Relaxed structures from a DFT study of Hf(HN(CH3)2)(NH2)Cp adsorbed on Hf/N-terminated HfN(100)

They can include metastable forms and reference structures, such as a clean host or a free molecule. Learned potentials proposed many of the starting structures, and made any amorphous part.

A slab (C7H14Hf61N62), relaxed in rev-vdW-DF2 with the first 60 atoms held:
144
Lattice="13.205 0 0 -6.2141 11.6514 0 0 0 25" pbc="T T F"
N 0.01 0 6
Hf 8.166 0.388 6
N 3.117 0.777 6
Hf 11.273 1.165 6
N 6.224 1.554 6
Hf 1.175 1.942 6
N 9.331 2.33 6
Hf 4.282 2.719 6
N -0.767 3.107 6
Hf 7.389 3.495 6
N 2.34 3.884 6
Hf 10.496 4.272 6
N 5.447 4.661 6
Hf 0.398 5.049 6
N 8.554 5.437 6
Hf 3.505 5.826 6
N -1.544 6.214 6
Hf 6.613 6.603 6
N 1.563 6.991 6
Hf -3.485 7.379 6
N 4.671 7.768 6
Hf -0.378 8.156 6
N 7.778 8.544 6
Hf 2.729 8.933 6
N -2.32 9.321 6
Hf 5.836 9.71 6
N 0.787 10.098 6
Hf -4.262 10.486 6
N 3.894 10.875 6
Hf -1.155 11.263 6
Hf 0.01 0 8.265
N 8.166 0.388 8.265
Hf 3.117 0.777 8.265
N 11.273 1.165 8.265
Hf 6.224 1.554 8.265
N 1.175 1.942 8.265
Hf 9.331 2.33 8.265
N 4.282 2.719 8.265
Hf -0.767 3.107 8.265
N 7.389 3.495 8.265
Hf 2.34 3.884 8.265
N 10.496 4.272 8.265
Hf 5.447 4.661 8.265
N 0.398 5.049 8.265
Hf 8.554 5.437 8.265
N 3.505 5.826 8.265
Hf -1.544 6.214 8.265
N 6.613 6.603 8.265
Hf 1.563 6.991 8.265
N -3.485 7.379 8.265
Hf 4.671 7.768 8.265
N -0.378 8.156 8.265
Hf 7.778 8.544 8.265
N 2.729 8.933 8.265
Hf -2.32 9.321 8.265
N 5.836 9.71 8.265
Hf 0.787 10.098 8.265
N -4.262 10.486 8.265
Hf 3.894 10.875 8.265
N -1.155 11.263 8.265
Hf 8.169 0.386 10.525
Hf 11.279 1.174 10.537
Hf 1.173 1.96 10.512
Hf 4.273 2.73 10.533
Hf 7.391 3.49 10.525
Hf 10.514 4.277 10.525
Hf 3.492 5.82 10.531
Hf 6.616 6.605 10.523
Hf -3.47 7.376 10.523
Hf -0.375 8.135 10.541
Hf 2.725 8.929 10.528
Hf 5.833 9.71 10.526
Hf -4.263 10.486 10.524
Hf -1.149 11.266 10.522
N 0.014 0.008 10.562
N 3.115 0.782 10.563
N 6.223 1.554 10.568
N 9.338 2.335 10.578
N -0.762 3.115 10.612
N 2.336 3.89 10.603
N 5.449 4.663 10.565
Hf 0.401 5.051 10.612
N 8.562 5.436 10.564
N -1.543 6.209 10.557
N 1.562 6.978 10.578
N 4.67 7.763 10.563
N 7.782 8.542 10.566
N -2.315 9.322 10.566
N 0.785 10.094 10.575
N 3.895 10.877 10.567
Hf 3.127 0.757 12.704
Hf 6.224 1.555 12.719
N 1.178 1.915 12.747
Hf 9.317 2.323 12.724
Hf 5.463 4.665 12.712
Hf 8.542 5.437 12.705
Hf 4.697 7.774 12.715
Hf 7.782 8.546 12.716
Hf -2.321 9.337 12.716
Hf 0.784 10.12 12.73
Hf 3.9 10.874 12.718
Hf -6.199 11.622 12.707
Hf -0.773 3.064 12.844
N 10.483 4.259 12.799
N 0.396 5.056 12.83
N 3.553 5.833 12.806
Hf -1.583 6.25 12.833
Hf 1.609 7.058 12.791
N -3.502 7.391 12.826
N -0.385 8.193 12.842
N 8.17 0.393 12.857
N 11.276 1.158 12.863
N 4.295 2.714 12.856
N 7.396 3.494 12.856
Hf 2.374 3.872 12.866
N 6.618 6.603 12.856
N 2.745 8.948 12.871
N 5.84 9.71 12.862
N -4.262 10.487 12.856
N -1.152 11.269 12.852
H 2.396 2.551 14.92
Hf 0.469 5.238 15.044
H -0.155 2.031 15.083
N -1.666 5.888 15.054
C 1.709 3.361 15.243
H -2.361 5.146 15.195
C 0.23 3.005 15.436
H -1.951 6.666 15.657
H 0.156 7.88 15.714
H 2.496 7.771 15.79
C 2.073 4.171 16.433
N 0.552 7.249 16.431
H 3.082 4.508 16.659
C 1.915 7.746 16.722
C -0.119 3.491 16.774
H -1.1 3.386 17.236
H 1.887 8.758 17.169
C 0.974 4.148 17.34
H 2.406 7.055 17.42
H -1.278 6.941 17.48
C -0.277 7.354 17.653
H -0.369 8.4 17.993
H 0.956 4.647 18.31
H 0.197 6.77 18.451

A slab (C7H14Hf61N62), relaxed in rev-vdW-DF2 with the first 60 atoms held:
144
Lattice="13.205 0 0 -6.2141 11.6514 0 0 0 25" pbc="T T F"
N 0.01 0 6
Hf 8.166 0.388 6
N 3.117 0.777 6
Hf 11.273 1.165 6
N 6.224 1.554 6
Hf 1.175 1.942 6
N 9.331 2.33 6
Hf 4.282 2.719 6
N -0.767 3.107 6
Hf 7.389 3.495 6
N 2.34 3.884 6
Hf 10.496 4.272 6
N 5.447 4.661 6
Hf 0.398 5.049 6
N 8.554 5.437 6
Hf 3.505 5.826 6
N -1.544 6.214 6
Hf 6.613 6.603 6
N 1.563 6.991 6
Hf -3.485 7.379 6
N 4.671 7.768 6
Hf -0.378 8.156 6
N 7.778 8.544 6
Hf 2.729 8.933 6
N -2.32 9.321 6
Hf 5.836 9.71 6
N 0.787 10.098 6
Hf -4.262 10.486 6
N 3.894 10.875 6
Hf -1.155 11.263 6
Hf 0.01 0 8.265
N 8.166 0.388 8.265
Hf 3.117 0.777 8.265
N 11.273 1.165 8.265
Hf 6.224 1.554 8.265
N 1.175 1.942 8.265
Hf 9.331 2.33 8.265
N 4.282 2.719 8.265
Hf -0.767 3.107 8.265
N 7.389 3.495 8.265
Hf 2.34 3.884 8.265
N 10.496 4.272 8.265
Hf 5.447 4.661 8.265
N 0.398 5.049 8.265
Hf 8.554 5.437 8.265
N 3.505 5.826 8.265
Hf -1.544 6.214 8.265
N 6.613 6.603 8.265
Hf 1.563 6.991 8.265
N -3.485 7.379 8.265
Hf 4.671 7.768 8.265
N -0.378 8.156 8.265
Hf 7.778 8.544 8.265
N 2.729 8.933 8.265
Hf -2.32 9.321 8.265
N 5.836 9.71 8.265
Hf 0.787 10.098 8.265
N -4.262 10.486 8.265
Hf 3.894 10.875 8.265
N -1.155 11.263 8.265
Hf 8.151 0.396 10.539
Hf 11.275 1.161 10.523
Hf 1.198 1.95 10.543
Hf 7.376 3.488 10.529
Hf 10.496 4.274 10.525
Hf 0.41 5.037 10.528
Hf 3.506 5.809 10.522
Hf 6.61 6.595 10.536
Hf -3.49 7.378 10.525
Hf -0.381 8.151 10.522
Hf 2.736 8.935 10.521
Hf 5.842 9.707 10.524
Hf -4.258 10.492 10.535
Hf -1.158 11.278 10.529
N 0.013 0.005 10.568
N 3.126 0.779 10.563
N 6.214 1.556 10.565
N 9.331 2.329 10.563
Hf 4.28 2.715 10.648
N -0.764 3.103 10.574
N 2.343 3.887 10.55
N 5.443 4.652 10.591
N 8.551 5.431 10.565
N -1.541 6.21 10.572
N 1.567 6.989 10.563
N 4.67 7.761 10.571
N 7.779 8.544 10.569
N -2.318 9.322 10.566
N 0.785 10.095 10.563
N 3.892 10.877 10.57
Hf 9.347 2.337 12.708
Hf -0.777 3.102 12.722
Hf 8.572 5.44 12.717
Hf -1.543 6.21 12.721
Hf 1.56 7.003 12.704
Hf 4.671 7.787 12.721
Hf 7.777 8.537 12.719
Hf -2.313 9.296 12.717
Hf 0.789 10.082 12.707
Hf 3.895 10.875 12.72
Hf 6.982 11.645 12.719
N 8.186 0.374 12.841
Hf 3.086 0.7 12.792
N 11.271 1.163 12.85
Hf 6.256 1.527 12.802
N 7.409 3.502 12.828
Hf 2.31 3.912 12.827
Hf 5.482 4.718 12.79
N 0.384 5.062 12.83
N 3.51 5.859 12.794
N -1.141 11.219 12.81
N 1.151 1.929 12.864
N 4.279 2.72 12.886
N 10.499 4.272 12.856
N 6.618 6.609 12.873
N -3.484 7.374 12.857
N -0.377 8.15 12.855
N 2.733 8.933 12.851
N 5.834 9.71 12.856
N -4.271 10.462 12.868
H 7.238 1.312 14.858
Hf 4.141 2.537 15.032
N 2.612 4.15 15.082
H 2.975 5.105 15.162
C 6.336 1.675 15.385
H -4.001 11.334 15.426
H 1.476 1.909 15.476
H 1.756 4.119 15.646
H 6.927 3.82 15.805
H -0.872 11.369 15.95
C 5.473 0.779 16.143
C 6.303 2.968 16.055
N 2.121 1.636 16.236
C 1.987 0.172 16.383
H -5.246 11.542 16.71
H -3.507 11.463 17.131
C 5.472 2.836 17.201
C 4.987 1.509 17.255
H 1.828 3.372 17.439
C 1.676 2.287 17.489
H 0.614 2.078 17.707
H 5.227 3.633 17.901
H 4.314 1.123 18.017
H 2.279 1.899 18.321

A slab (C7H14Hf61N62), relaxed in rev-vdW-DF2 with the first 60 atoms held:
144
Lattice="13.205 0 0 -6.2141 11.6514 0 0 0 25" pbc="T T F"
N 0.01 0 6
Hf 8.166 0.388 6
N 3.117 0.777 6
Hf 11.273 1.165 6
N 6.224 1.554 6
Hf 1.175 1.942 6
N 9.331 2.33 6
Hf 4.282 2.719 6
N -0.767 3.107 6
Hf 7.389 3.495 6
N 2.34 3.884 6
Hf 10.496 4.272 6
N 5.447 4.661 6
Hf 0.398 5.049 6
N 8.554 5.437 6
Hf 3.505 5.826 6
N -1.544 6.214 6
Hf 6.613 6.603 6
N 1.563 6.991 6
Hf -3.485 7.379 6
N 4.671 7.768 6
Hf -0.378 8.156 6
N 7.778 8.544 6
Hf 2.729 8.933 6
N -2.32 9.321 6
Hf 5.836 9.71 6
N 0.787 10.098 6
Hf -4.262 10.486 6
N 3.894 10.875 6
Hf -1.155 11.263 6
Hf 0.01 0 8.265
N 8.166 0.388 8.265
Hf 3.117 0.777 8.265
N 11.273 1.165 8.265
Hf 6.224 1.554 8.265
N 1.175 1.942 8.265
Hf 9.331 2.33 8.265
N 4.282 2.719 8.265
Hf -0.767 3.107 8.265
N 7.389 3.495 8.265
Hf 2.34 3.884 8.265
N 10.496 4.272 8.265
Hf 5.447 4.661 8.265
N 0.398 5.049 8.265
Hf 8.554 5.437 8.265
N 3.505 5.826 8.265
Hf -1.544 6.214 8.265
N 6.613 6.603 8.265
Hf 1.563 6.991 8.265
N -3.485 7.379 8.265
Hf 4.671 7.768 8.265
N -0.378 8.156 8.265
Hf 7.778 8.544 8.265
N 2.729 8.933 8.265
Hf -2.32 9.321 8.265
N 5.836 9.71 8.265
Hf 0.787 10.098 8.265
N -4.262 10.486 8.265
Hf 3.894 10.875 8.265
N -1.155 11.263 8.265
Hf 8.164 0.384 10.522
Hf 11.28 1.168 10.521
Hf 1.181 1.94 10.524
Hf 4.286 2.725 10.535
Hf 7.386 3.51 10.529
Hf 10.481 4.28 10.54
Hf 0.4 5.045 10.523
Hf 3.529 5.834 10.543
Hf -3.499 7.372 10.529
Hf -0.379 8.158 10.525
Hf 2.74 8.921 10.528
Hf 5.836 9.692 10.522
Hf -4.264 10.479 10.536
Hf -1.159 11.262 10.525
N 3.119 0.776 10.569
N 6.226 1.554 10.566
N 9.33 2.328 10.563
N -0.769 3.109 10.57
N 2.344 3.889 10.568
N 5.456 4.663 10.563
N 8.545 5.44 10.565
N -1.544 6.213 10.563
Hf 6.61 6.599 10.648
N 1.566 6.987 10.573
N 4.673 7.771 10.551
N 7.773 8.536 10.592
N -2.324 9.315 10.565
N 0.79 10.094 10.572
N 3.898 10.873 10.563
N -6.205 11.645 10.571
Hf 0.01 0.02 12.721
Hf 3.117 0.77 12.719
Hf 6.232 1.528 12.717
Hf 9.333 2.314 12.707
Hf -0.765 3.107 12.72
Hf 2.321 3.877 12.719
Hf -1.528 6.221 12.708
Hf 1.553 6.986 12.722
Hf -2.302 9.324 12.717
Hf 0.787 10.094 12.721
Hf 3.89 10.887 12.704
N 7.404 3.451 12.81
N 10.517 4.258 12.842
Hf 5.416 4.584 12.792
N 0.397 5.046 12.85
Hf 8.587 5.411 12.803
N -3.466 7.386 12.828
Hf 4.64 7.795 12.828
Hf 7.812 8.602 12.791
N 2.714 8.946 12.83
N 5.84 9.742 12.794
N 8.167 0.382 12.855
N 11.277 1.165 12.851
N 1.173 1.942 12.856
N 4.273 2.695 12.868
N 3.481 5.813 12.863
N 6.609 6.603 12.886
N -0.376 8.156 12.856
N -4.256 10.493 12.873
N -1.154 11.258 12.857
H 9.57 5.201 14.858
Hf 6.471 6.422 15.032
N 4.94 8.033 15.083
H 5.302 8.989 15.165
H 4.54 3.568 15.432
C 8.668 5.565 15.386
H 3.806 5.792 15.484
H 4.084 7.999 15.646
H -3.948 7.713 15.796
H 7.681 3.607 15.961
C 7.809 4.67 16.149
C 8.635 6.86 16.05
N 4.454 5.521 16.242
C 4.323 4.057 16.391
H 3.308 3.775 16.73
H 5.052 3.697 17.131
C 7.805 6.731 17.198
C 7.322 5.404 17.258
H 4.161 7.257 17.446
C 4.011 6.172 17.496
H 2.95 5.96 17.717
H 7.559 7.532 17.894
H 6.652 5.019 18.023
H 4.617 5.785 18.326

A slab (C7H14Hf61N62), relaxed in rev-vdW-DF2 with the first 60 atoms held:
144
Lattice="13.205 0 0 -6.2141 11.6514 0 0 0 25" pbc="T T F"
N 0.01 0 6
Hf 8.166 0.388 6
N 3.117 0.777 6
Hf 11.273 1.165 6
N 6.224 1.554 6
Hf 1.175 1.942 6
N 9.331 2.33 6
Hf 4.282 2.719 6
N -0.767 3.107 6
Hf 7.389 3.495 6
N 2.34 3.884 6
Hf 10.496 4.272 6
N 5.447 4.661 6
Hf 0.398 5.049 6
N 8.554 5.437 6
Hf 3.505 5.826 6
N -1.544 6.214 6
Hf 6.613 6.603 6
N 1.563 6.991 6
Hf -3.485 7.379 6
N 4.671 7.768 6
Hf -0.378 8.156 6
N 7.778 8.544 6
Hf 2.729 8.933 6
N -2.32 9.321 6
Hf 5.836 9.71 6
N 0.787 10.098 6
Hf -4.262 10.486 6
N 3.894 10.875 6
Hf -1.155 11.263 6
Hf 0.01 0 8.265
N 8.166 0.388 8.265
Hf 3.117 0.777 8.265
N 11.273 1.165 8.265
Hf 6.224 1.554 8.265
N 1.175 1.942 8.265
Hf 9.331 2.33 8.265
N 4.282 2.719 8.265
Hf -0.767 3.107 8.265
N 7.389 3.495 8.265
Hf 2.34 3.884 8.265
N 10.496 4.272 8.265
Hf 5.447 4.661 8.265
N 0.398 5.049 8.265
Hf 8.554 5.437 8.265
N 3.505 5.826 8.265
Hf -1.544 6.214 8.265
N 6.613 6.603 8.265
Hf 1.563 6.991 8.265
N -3.485 7.379 8.265
Hf 4.671 7.768 8.265
N -0.378 8.156 8.265
Hf 7.778 8.544 8.265
N 2.729 8.933 8.265
Hf -2.32 9.321 8.265
N 5.836 9.71 8.265
Hf 0.787 10.098 8.265
N -4.262 10.486 8.265
Hf 3.894 10.875 8.265
N -1.155 11.263 8.265
Hf 8.168 0.384 10.525
Hf 11.291 1.17 10.526
Hf 4.269 2.713 10.529
Hf 7.393 3.498 10.524
Hf 10.512 4.268 10.525
Hf 0.4 5.026 10.537
Hf 3.503 5.82 10.527
Hf 6.609 6.603 10.525
Hf -3.487 7.379 10.523
Hf -0.374 8.16 10.522
Hf 2.734 8.933 10.527
Hf 5.842 9.719 10.537
Hf -4.265 10.506 10.511
Hf -1.165 11.275 10.533
N 0.015 0.008 10.613
N 3.111 0.783 10.602
N 6.226 1.556 10.564
Hf 1.177 1.944 10.615
N 9.338 2.329 10.564
N -0.766 3.102 10.563
N 2.339 3.869 10.584
N 5.447 4.656 10.569
N 8.558 5.435 10.566
N -1.539 6.215 10.563
N 1.562 6.987 10.56
N 4.672 7.769 10.567
N 7.781 8.552 10.563
N -2.323 9.327 10.564
N 0.785 10.1 10.566
N 3.901 10.881 10.578
Hf 6.239 1.557 12.711
Hf 9.319 2.331 12.706
Hf 5.472 4.665 12.722
Hf 8.559 5.439 12.716
Hf -1.547 6.234 12.709
Hf 1.56 7.013 12.707
Hf 4.675 7.769 12.717
Hf 7.783 8.514 12.707
Hf -2.312 9.302 12.704
Hf 0.787 10.1 12.717
N -4.258 10.46 12.742
Hf 3.879 10.868 12.726
N 11.261 1.153 12.8
N 1.169 1.95 12.84
N 4.331 2.723 12.798
Hf -0.809 3.149 12.84
Hf 2.385 3.948 12.8
N 10.479 4.286 12.832
N 0.396 5.09 12.83
Hf 6.995 11.608 12.846
N 8.172 0.387 12.856
Hf 3.153 0.766 12.866
N 7.393 3.496 12.856
N 3.516 5.842 12.873
N 6.615 6.603 12.86
N -3.486 7.38 12.856
N -0.375 8.161 12.856
N 2.732 8.938 12.859
N 5.838 9.702 12.862
N -1.142 11.258 12.856
H -3.04 11.074 14.929
H -5.574 10.562 15.045
Hf 1.242 2.115 15.053
N -0.887 2.757 15.059
C 2.496 0.249 15.224
H 11.61 2.028 15.196
C -5.206 11.54 15.407
H 2.543 5.281 15.591
H 0.81 5.706 15.646
H -1.127 3.521 15.695
C 1.656 5.324 16.239
C 2.856 1.039 16.438
H 3.873 1.331 16.691
N 1.338 3.964 16.722
C 0.663 0.333 16.762
H 2.197 3.578 17.13
H 1.845 6.02 17.079
H 12.889 0.21 17.225
C 1.759 0.968 17.347
H -0.583 4.548 17.384
C 0.309 4.042 17.78
H 0.024 3.036 18.107
H 1.742 1.427 18.337
H 0.661 4.629 18.646
